Relaxed structures from a DFT study of NbF5 adsorbed on bare Cu(111)

They can include metastable forms and reference structures, such as a clean host or a free molecule. Learned potentials proposed many of the starting structures, and made any amorphous part.

A slab (64 Cu, 5 F and 1 Nb atoms), relaxed in r2SCAN+rVV10 with the first 32 atoms held:
70
Lattice="10.07 0 0 -5.035 8.7209 0 0 0 27" pbc="T T F"
Cu 0 1.454 5
Cu 2.518 1.454 5
Cu 5.035 1.454 5
Cu 7.553 1.454 5
Cu -1.259 3.634 5
Cu 1.259 3.634 5
Cu 3.776 3.634 5
Cu 6.294 3.634 5
Cu -2.518 5.814 5
Cu 0 5.814 5
Cu 2.518 5.814 5
Cu 5.035 5.814 5
Cu -3.776 7.994 5
Cu -1.259 7.994 5
Cu 1.259 7.994 5
Cu 3.776 7.994 5
Cu 1.259 0.727 7.056
Cu 3.776 0.727 7.056
Cu 6.294 0.727 7.056
Cu 8.811 0.727 7.056
Cu 0 2.907 7.056
Cu 2.518 2.907 7.056
Cu 5.035 2.907 7.056
Cu 7.553 2.907 7.056
Cu -1.259 5.087 7.056
Cu 1.259 5.087 7.056
Cu 3.776 5.087 7.056
Cu 6.294 5.087 7.056
Cu -2.518 7.267 7.056
Cu 0 7.267 7.056
Cu 2.518 7.267 7.056
Cu 5.035 7.267 7.056
Cu 2.483 0.02 9.105
Cu 4.991 0.017 9.108
Cu 7.514 0.021 9.09
Cu 10.037 0.019 9.1
Cu 1.222 2.2 9.094
Cu 3.742 2.202 9.09
Cu 6.257 2.201 9.09
Cu 8.771 2.201 9.092
Cu -0.038 4.381 9.095
Cu 2.482 4.381 9.097
Cu 4.998 4.386 9.104
Cu 7.515 4.382 9.094
Cu -1.293 6.565 9.095
Cu 1.224 6.563 9.093
Cu 3.745 6.559 9.107
Cu 6.25 6.564 9.096
Cu -0.051 1.489 11.11
Cu 2.474 1.495 11.112
Cu 4.987 1.483 11.121
Cu 7.503 1.481 11.121
Cu 6.247 3.649 11.118
Cu -1.306 3.66 11.118
Cu 1.212 3.662 11.126
Cu 3.729 3.66 11.125
Cu -0.039 5.835 11.112
Cu 2.471 5.839 11.123
Cu -2.573 5.851 11.113
Cu -3.823 8.015 11.14
Cu 1.214 8.02 11.121
Cu 3.716 8.026 11.115
Cu 4.993 5.84 11.159
Cu -1.303 8.016 11.165
F -4.026 8.391 13.617
F 5.331 5.865 13.745
F -1.489 7.718 13.696
F -2.18 5.152 13.812
Nb -3.105 6.777 13.977
F -3.116 6.865 15.814

A slab (64 Cu, 5 F and 1 Nb atoms), relaxed in r2SCAN+rVV10 with the first 32 atoms held:
70
Lattice="10.07 0 0 -5.035 8.7209 0 0 0 27" pbc="T T F"
Cu 0 1.454 5
Cu 2.518 1.454 5
Cu 5.035 1.454 5
Cu 7.553 1.454 5
Cu -1.259 3.634 5
Cu 1.259 3.634 5
Cu 3.776 3.634 5
Cu 6.294 3.634 5
Cu -2.518 5.814 5
Cu 0 5.814 5
Cu 2.518 5.814 5
Cu 5.035 5.814 5
Cu -3.776 7.994 5
Cu -1.259 7.994 5
Cu 1.259 7.994 5
Cu 3.776 7.994 5
Cu 1.259 0.727 7.056
Cu 3.776 0.727 7.056
Cu 6.294 0.727 7.056
Cu 8.811 0.727 7.056
Cu 0 2.907 7.056
Cu 2.518 2.907 7.056
Cu 5.035 2.907 7.056
Cu 7.553 2.907 7.056
Cu -1.259 5.087 7.056
Cu 1.259 5.087 7.056
Cu 3.776 5.087 7.056
Cu 6.294 5.087 7.056
Cu -2.518 7.267 7.056
Cu 0 7.267 7.056
Cu 2.518 7.267 7.056
Cu 5.035 7.267 7.056
Cu 2.481 0.019 9.092
Cu 4.999 0.021 9.096
Cu 7.516 0.019 9.09
Cu 10.033 0.03 9.108
Cu 1.221 2.198 9.095
Cu 3.74 2.203 9.095
Cu 6.258 2.202 9.094
Cu 8.776 2.2 9.104
Cu -0.041 4.387 9.096
Cu 2.479 4.381 9.095
Cu 4.997 4.385 9.092
Cu 7.519 4.379 9.1
Cu -1.29 6.559 9.106
Cu 1.218 6.559 9.104
Cu 3.74 6.562 9.091
Cu 6.256 6.563 9.091
Cu 2.478 1.476 11.111
Cu 4.988 1.48 11.126
Cu 7.496 1.472 11.112
Cu -1.299 3.663 11.139
Cu 1.198 3.662 11.115
Cu 3.731 3.661 11.117
Cu 6.239 3.66 11.111
Cu -2.575 5.85 11.115
Cu 2.481 5.847 11.118
Cu 4.987 5.844 11.122
Cu -3.822 8.021 11.122
Cu -1.305 8.023 11.122
Cu 1.212 8.022 11.124
Cu 3.727 8.022 11.121
Cu -0.043 1.482 11.163
Cu -0.045 5.837 11.159
F -1.768 3.658 13.646
F 0.089 1.8 13.725
F 0.063 5.543 13.743
F 1.958 3.687 13.774
Nb 0.091 3.672 13.986
F 0.043 3.657 15.825

A slab (64 Cu, 5 F and 1 Nb atoms), relaxed in r2SCAN+rVV10 with the first 32 atoms held:
70
Lattice="10.07 0 0 -5.035 8.7209 0 0 0 27" pbc="T T F"
Cu 0 1.454 5
Cu 2.518 1.454 5
Cu 5.035 1.454 5
Cu 7.553 1.454 5
Cu -1.259 3.634 5
Cu 1.259 3.634 5
Cu 3.776 3.634 5
Cu 6.294 3.634 5
Cu -2.518 5.814 5
Cu 0 5.814 5
Cu 2.518 5.814 5
Cu 5.035 5.814 5
Cu -3.776 7.994 5
Cu -1.259 7.994 5
Cu 1.259 7.994 5
Cu 3.776 7.994 5
Cu 1.259 0.727 7.056
Cu 3.776 0.727 7.056
Cu 6.294 0.727 7.056
Cu 8.811 0.727 7.056
Cu 0 2.907 7.056
Cu 2.518 2.907 7.056
Cu 5.035 2.907 7.056
Cu 7.553 2.907 7.056
Cu -1.259 5.087 7.056
Cu 1.259 5.087 7.056
Cu 3.776 5.087 7.056
Cu 6.294 5.087 7.056
Cu -2.518 7.267 7.056
Cu 0 7.267 7.056
Cu 2.518 7.267 7.056
Cu 5.035 7.267 7.056
Cu 2.486 0.018 9.106
Cu 4.995 0.019 9.104
Cu 7.516 0.022 9.09
Cu 10.032 0.023 9.09
Cu 1.222 2.199 9.093
Cu 3.74 2.201 9.097
Cu 6.257 2.199 9.09
Cu 8.774 2.211 9.108
Cu -0.038 4.378 9.095
Cu 2.481 4.383 9.095
Cu 4.999 4.382 9.094
Cu 7.518 4.38 9.105
Cu -1.301 6.567 9.096
Cu 1.221 6.562 9.094
Cu 3.738 6.566 9.092
Cu 6.261 6.559 9.101
Cu -0.045 1.479 11.122
Cu 2.472 1.482 11.123
Cu 4.989 1.482 11.124
Cu 7.503 1.481 11.121
Cu 1.22 3.657 11.112
Cu 3.729 3.66 11.126
Cu 6.236 3.651 11.112
Cu -2.559 5.844 11.141
Cu -0.06 5.843 11.113
Cu 2.471 5.842 11.118
Cu 4.979 5.84 11.11
Cu -3.834 8.031 11.115
Cu 1.222 8.027 11.118
Cu 3.728 8.024 11.121
Cu -1.3 3.662 11.165
Cu -1.303 8.017 11.159
F -2.992 5.835 13.618
F -1.145 3.97 13.7
F -1.157 7.713 13.748
F 0.735 5.848 13.809
Nb -1.134 5.841 13.979
F -1.216 5.809 15.817

A slab (64 Cu, 5 F and 1 Nb atoms), relaxed in r2SCAN+rVV10 with the first 32 atoms held:
70
Lattice="10.07 0 0 -5.035 8.7209 0 0 0 27" pbc="T T F"
Cu 0 1.454 5
Cu 2.518 1.454 5
Cu 5.035 1.454 5
Cu 7.553 1.454 5
Cu -1.259 3.634 5
Cu 1.259 3.634 5
Cu 3.776 3.634 5
Cu 6.294 3.634 5
Cu -2.518 5.814 5
Cu 0 5.814 5
Cu 2.518 5.814 5
Cu 5.035 5.814 5
Cu -3.776 7.994 5
Cu -1.259 7.994 5
Cu 1.259 7.994 5
Cu 3.776 7.994 5
Cu 1.259 0.727 7.056
Cu 3.776 0.727 7.056
Cu 6.294 0.727 7.056
Cu 8.811 0.727 7.056
Cu 0 2.907 7.056
Cu 2.518 2.907 7.056
Cu 5.035 2.907 7.056
Cu 7.553 2.907 7.056
Cu -1.259 5.087 7.056
Cu 1.259 5.087 7.056
Cu 3.776 5.087 7.056
Cu 6.294 5.087 7.056
Cu -2.518 7.267 7.056
Cu 0 7.267 7.056
Cu 2.518 7.267 7.056
Cu 5.035 7.267 7.056
Cu 2.478 0.019 9.096
Cu 4.997 0.022 9.089
Cu 7.522 0.018 9.108
Cu 10.031 0.019 9.105
Cu 1.224 2.201 9.088
Cu 3.74 2.204 9.095
Cu 6.254 2.201 9.094
Cu 8.775 2.201 9.096
Cu -0.036 4.381 9.096
Cu 2.481 4.386 9.106
Cu 4.999 4.38 9.088
Cu 7.515 4.382 9.097
Cu -1.297 6.564 9.094
Cu 1.228 6.558 9.109
Cu 3.73 6.567 9.104
Cu 6.259 6.562 9.087
Cu -0.042 1.488 11.117
Cu 2.47 1.48 11.122
Cu 4.987 1.48 11.122
Cu 7.503 1.489 11.115
Cu -1.307 3.661 11.128
Cu 1.207 3.652 11.117
Cu 3.736 3.651 11.127
Cu 6.249 3.663 11.12
Cu -2.565 5.838 11.12
Cu -0.056 5.839 11.115
Cu 4.982 5.845 11.105
Cu -3.812 8.019 11.128
Cu -1.306 8.022 11.122
Cu 1.197 8.03 11.113
Cu 2.475 5.837 11.166
Cu 3.735 8.02 11.163
F 2.423 5.808 13.563
F 3.715 8.091 13.57
F 4.697 4.492 13.882
F 6.012 6.826 13.907
Nb 4.216 6.3 13.977
F 4.006 6.4 15.802

A slab (64 Cu, 5 F and 1 Nb atoms), relaxed in rev-vdW-DF2 with the first 32 atoms held:
70
Lattice="10.204 0 0 -5.102 8.8369 0 0 0 27.3591" pbc="T T F"
Cu 0 1.473 5.066
Cu 2.551 1.473 5.066
Cu 5.102 1.473 5.066
Cu 7.653 1.473 5.066
Cu -1.276 3.682 5.066
Cu 1.276 3.682 5.066
Cu 3.826 3.682 5.066
Cu 6.378 3.682 5.066
Cu -2.551 5.891 5.066
Cu 0 5.891 5.066
Cu 2.551 5.891 5.066
Cu 5.102 5.891 5.066
Cu -3.826 8.1 5.066
Cu -1.276 8.1 5.066
Cu 1.276 8.1 5.066
Cu 3.826 8.1 5.066
Cu 1.276 0.737 7.15
Cu 3.826 0.737 7.15
Cu 6.378 0.737 7.15
Cu 8.928 0.737 7.15
Cu 0 2.946 7.15
Cu 2.551 2.946 7.15
Cu 5.102 2.946 7.15
Cu 7.653 2.946 7.15
Cu -1.276 5.155 7.15
Cu 1.276 5.155 7.15
Cu 3.826 5.155 7.15
Cu 6.378 5.155 7.15
Cu -2.551 7.364 7.15
Cu 0 7.364 7.15
Cu 2.552 7.364 7.15
Cu 5.102 7.364 7.15
Cu 2.52 0.018 9.22
Cu 5.066 0.019 9.219
Cu 7.619 0.019 9.212
Cu 10.17 0.02 9.212
Cu 1.242 2.227 9.213
Cu 3.793 2.228 9.216
Cu 6.345 2.228 9.212
Cu 8.895 2.233 9.222
Cu -0.034 4.437 9.215
Cu 2.518 4.439 9.215
Cu 5.069 4.438 9.215
Cu 7.619 4.437 9.217
Cu 1.24 6.646 9.217
Cu 3.792 6.649 9.213
Cu 6.347 6.645 9.217
Cu -1.31 6.65 9.213
Cu -0.04 1.496 11.273
Cu 2.511 1.497 11.272
Cu 5.062 1.497 11.274
Cu 7.61 1.497 11.273
Cu -1.315 3.707 11.29
Cu 1.238 3.704 11.266
Cu 3.786 3.705 11.276
Cu 6.332 3.702 11.267
Cu -2.581 5.916 11.282
Cu -0.055 5.916 11.278
Cu 2.511 5.915 11.268
Cu 5.059 5.914 11.266
Cu -3.873 8.128 11.268
Cu -1.316 8.12 11.288
Cu 1.24 8.128 11.269
Cu 3.785 8.125 11.273
F -1.196 4.105 14.107
F -3.072 5.926 14.058
F 0.624 5.994 14.101
F -1.262 7.815 14.103
Nb -1.227 5.96 14.445
F -1.243 5.961 16.29

A slab (64 Cu, 5 F and 1 Nb atoms), relaxed in vdW-DF2 with the first 32 atoms held:
70
Lattice="10.6168 0 0 -5.3084 9.1944 0 0 0 28.4661" pbc="T T F"
Cu 0 1.533 5.271
Cu 2.655 1.533 5.271
Cu 5.308 1.533 5.271
Cu 7.963 1.533 5.271
Cu -1.327 3.831 5.271
Cu 1.327 3.831 5.271
Cu 3.981 3.831 5.271
Cu 6.636 3.831 5.271
Cu -2.655 6.13 5.271
Cu 0 6.13 5.271
Cu 2.655 6.13 5.271
Cu 5.308 6.13 5.271
Cu -3.981 8.428 5.271
Cu -1.327 8.428 5.271
Cu 1.327 8.428 5.271
Cu 3.981 8.428 5.271
Cu 1.327 0.766 7.439
Cu 3.981 0.766 7.439
Cu 6.636 0.766 7.439
Cu 9.289 0.766 7.439
Cu 0 3.065 7.439
Cu 2.655 3.065 7.439
Cu 5.308 3.065 7.439
Cu 7.963 3.065 7.439
Cu -1.327 5.363 7.439
Cu 1.327 5.363 7.439
Cu 3.981 5.363 7.439
Cu 6.636 5.363 7.439
Cu -2.655 7.662 7.439
Cu 0 7.662 7.439
Cu 2.655 7.662 7.439
Cu 5.308 7.662 7.439
Cu 2.632 0.013 9.591
Cu 5.286 0.015 9.587
Cu 7.94 0.013 9.587
Cu 10.593 0.013 9.586
Cu 1.303 2.312 9.588
Cu 3.959 2.312 9.588
Cu 6.614 2.312 9.586
Cu 9.267 2.313 9.589
Cu -0.022 4.61 9.584
Cu 2.631 4.612 9.589
Cu 5.285 4.61 9.588
Cu 7.939 4.61 9.589
Cu -1.351 6.911 9.582
Cu 1.304 6.909 9.585
Cu 3.957 6.91 9.589
Cu 6.613 6.908 9.591
Cu -0.023 1.544 11.74
Cu 2.632 1.546 11.74
Cu 5.287 1.548 11.74
Cu 7.939 1.546 11.742
Cu -1.348 3.841 11.738
Cu 1.305 3.845 11.735
Cu 3.958 3.845 11.743
Cu 6.611 3.843 11.739
Cu -2.674 6.143 11.741
Cu -0.035 6.146 11.743
Cu 2.629 6.143 11.74
Cu 5.284 6.143 11.738
Cu -4.007 8.445 11.739
Cu -1.348 8.441 11.738
Cu 1.309 8.444 11.734
Cu 3.958 8.442 11.741
F -2.516 6.127 14.761
F -0.858 8.162 14.8
F -0.485 4.46 14.854
F 1.185 6.502 14.901
Nb -0.679 6.316 15.246
F -0.74 6.333 17.115

The free adsorbate (5 F and 1 Nb atoms), relaxed in rev-vdW-DF2:
6
pbc="F F F"
Nb 0 0 0
F -0.657 0.684 1.626
F 0.656 -0.684 -1.626
F -0.358 -1.72 0.579
F 1.648 0.766 0.343
F -1.29 0.953 -0.922

The free adsorbate (5 F and 1 Nb atoms), relaxed in vdW-DF2:
6
pbc="F F F"
Nb 0 0 0
F -0.664 0.693 1.649
F 0.666 -0.694 -1.648
F -0.364 -1.745 0.587
F 1.672 0.778 0.348
F -1.309 0.968 -0.936
